Relaxed surfaces of VTa2Re2 (I4/mmm)

Miller indices refer to the conventional cell with roughly a = 3.1 Å, c = 15.9 Å. A slab's termination, or an adsorbate's site, needn't be the most stable one. Unless it was free, the lattice is the bulk crystal's, which may come from another functional.

A (110) slab (12 Re, 12 Ta and 6 V atoms), relaxed in r2SCAN:
30
Lattice="4.4265 0 0 -2.2132 7.9614 0 0 0 25.9662" pbc="T T F"
Ta 0 3.005 7.412
Ta 2.213 4.956 7.412
V 0 0 7.618
Re 2.213 1.469 7.588
Re 0 6.492 7.588
Ta 2.213 3.107 9.621
Ta 0 4.855 9.621
V 2.213 0 9.695
Re 0 1.511 9.678
Re 2.213 6.45 9.678
V 0 0 11.897
Re 2.213 1.498 11.881
Ta 0 3.093 11.875
Ta 2.213 4.869 11.875
Re 0 6.463 11.881
V 2.213 0 14.069
Re 0 1.498 14.085
Ta 2.213 3.093 14.092
Ta 0 4.869 14.092
Re 2.213 6.463 14.085
V 0 0 16.271
Re 2.213 1.511 16.288
Ta 0 3.107 16.345
Ta 2.213 4.855 16.345
Re 0 6.45 16.288
V 2.213 0 18.348
Re 0 1.469 18.378
Re 2.213 6.492 18.378
Ta 2.213 3.005 18.554
Ta 0 4.956 18.554

A (105) slab (12 Re, 12 Ta and 6 V atoms), relaxed in r2SCAN:
30
Lattice="3.13 0 0 -1.565 11.1631 0 0 0 26.2046" pbc="T T F"
Ta 0 2.21 7.419
Ta 1.565 4.668 7.533
Re 1.565 0.004 7.611
V 1.565 8.952 7.669
Re 0 6.85 7.755
Ta 0 0.049 9.697
Re 0 8.955 9.741
Ta 1.565 2.426 9.771
Re 0 4.621 9.784
V 1.565 6.763 9.769
Re 0 6.726 11.933
Ta 1.565 8.974 11.932
Re 0 2.438 12.037
V 1.565 4.577 11.992
Ta 1.565 0.209 12.055
V 1.565 2.39 14.213
Re 0 4.53 14.168
Ta 1.565 6.759 14.15
Re 0 0.241 14.272
Ta 0 9.157 14.273
V 1.565 0.205 16.436
Re 0 2.347 16.421
Ta 1.565 4.542 16.434
Ta 0 6.918 16.508
Re 1.565 9.176 16.464
Re 0 0.118 18.449
V 0 9.179 18.536
Re 1.565 6.964 18.594
Ta 1.565 2.3 18.671
Ta 0 4.758 18.786

A (001) slab (4 Re, 4 Ta and 2 V atoms), relaxed in r2SCAN:
10
Lattice="3.13 0 0 0 3.13 0 0 0 29.0283" pbc="T T F"
Ta 0 0 7.539
Re 1.565 1.565 9.019
V 0 0 10.534
Re 1.565 1.565 12.019
Ta 0 0 13.615
Ta 1.565 1.565 15.413
Re 0 0 17.01
V 1.565 1.565 18.495
Re 0 0 20.009
Ta 1.565 1.565 21.489

A (103) slab (24 Re, 24 Ta and 12 V atoms), relaxed in r2SCAN:
60
Lattice="3.13 0 0 0 18.4853 0 0 0 31.0766" pbc="T T F"
V 0 18.322 7.741
Re 1.565 16.469 8.216
Re 0 7.278 8.388
Ta 1.565 5.2 8.534
Ta 0 14.295 8.504
Ta 0 2.795 8.942
Ta 1.565 11.886 8.96
Re 1.565 0.574 9.57
Re 0 9.783 9.612
V 0 16.878 10.22
V 1.565 7.657 10.255
Re 1.565 14.8 10.71
Re 0 5.579 10.77
Ta 1.565 3.438 11.223
Ta 0 12.657 11.205
Ta 0 1.097 11.702
Ta 1.565 10.326 11.69
Re 0 8.147 12.326
Re 1.565 17.394 12.266
V 0 15.297 12.847
V 1.565 6.055 12.884
Re 0 3.98 13.428
Re 1.565 13.229 13.399
Ta 0 11.07 13.944
Ta 1.565 1.829 13.964
Ta 1.565 8.727 14.426
Ta 0 17.967 14.409
Re 1.565 15.793 14.947
Re 0 6.54 14.979
V 0 13.717 15.521
V 1.565 4.472 15.556
Re 0 2.395 16.129
Re 1.565 11.649 16.097
Ta 1.565 0.221 16.668
Ta 0 9.462 16.651
Ta 1.565 7.118 17.132
Ta 0 16.36 17.113
Re 1.565 14.209 17.649
Re 0 4.959 17.677
V 1.565 2.892 18.229
V 0 12.134 18.192
Re 0 0.794 18.811
Re 1.565 10.042 18.751
Ta 0 7.862 19.387
Ta 1.565 17.091 19.375
Ta 1.565 5.531 19.871
Ta 0 14.75 19.854
Re 1.565 12.609 20.306
Re 0 3.388 20.367
V 0 10.532 20.822
V 1.565 1.31 20.856
Re 1.565 8.405 21.465
Re 0 17.615 21.507
Ta 0 6.303 22.117
Ta 1.565 15.393 22.135
Ta 0 12.989 22.542
Ta 1.565 3.893 22.573
Re 1.565 10.91 22.689
Re 0 1.719 22.861
V 1.565 18.352 23.336

A (112) slab (12 Re, 12 Ta and 6 V atoms), relaxed in r2SCAN:
30
Lattice="4.4265 0 0 0 8.2633 0 0 0 27.2136" pbc="T T F"
Ta 0 4.349 7.553
Re 2.213 5.719 8.087
V 0 7.079 8.496
Re 2.213 0.246 8.802
Ta 0 1.762 9.02
Ta 2.213 3.475 9.426
Re 0 5.03 10.032
V 2.213 6.468 10.458
Re 0 7.944 10.849
Ta 2.213 1.215 11.213
Ta 0 2.914 11.68
Re 2.213 4.444 12.127
V 0 5.89 12.574
Re 2.213 7.339 12.966
Ta 0 0.606 13.381
Ta 2.213 2.322 13.832
Re 0 3.853 14.248
V 2.213 5.301 14.64
Re 0 6.748 15.087
Ta 2.213 0.014 15.534
Ta 0 1.714 16.001
Re 2.213 3.247 16.364
V 0 4.723 16.756
Re 2.213 6.162 17.181
Ta 0 7.716 17.787
Ta 2.213 1.167 18.194
Re 0 2.683 18.412
V 2.213 4.113 18.718
Re 0 5.473 19.126
Ta 2.213 6.843 19.66

A (107) slab (12 Re, 12 Ta and 6 V atoms), relaxed in r2SCAN:
30
Lattice="3.13 0 0 -1.565 13.5423 0 0 0 25.4089" pbc="T T F"
Ta 0 7.738 7.586
Re 1.565 9.753 8.001
V 0 11.822 8.259
Re 0 0.472 8.52
Ta 1.565 2.646 8.658
Ta 0 5.058 9.213
Re 1.565 7.237 9.69
V 0 9.355 10.036
Re 1.565 11.504 10.322
Ta 1.565 0.194 10.596
Ta 0 2.531 11.038
Re 1.565 4.716 11.438
V 0 6.832 11.825
Re 1.565 8.95 12.152
Ta 0 11.16 12.482
Ta 1.565 13.508 12.927
Re 1.565 2.176 13.256
V 0 4.294 13.584
Re 1.565 6.41 13.971
Ta 0 8.595 14.371
Ta 1.565 10.932 14.813
Re 0 13.165 15.087
V 0 1.77 15.373
Re 1.565 3.889 15.719
Ta 0 6.068 16.196
Ta 1.565 8.48 16.75
Re 0 10.653 16.889
V 1.565 12.846 17.15
Re 1.565 1.373 17.408
Ta 0 3.388 17.823
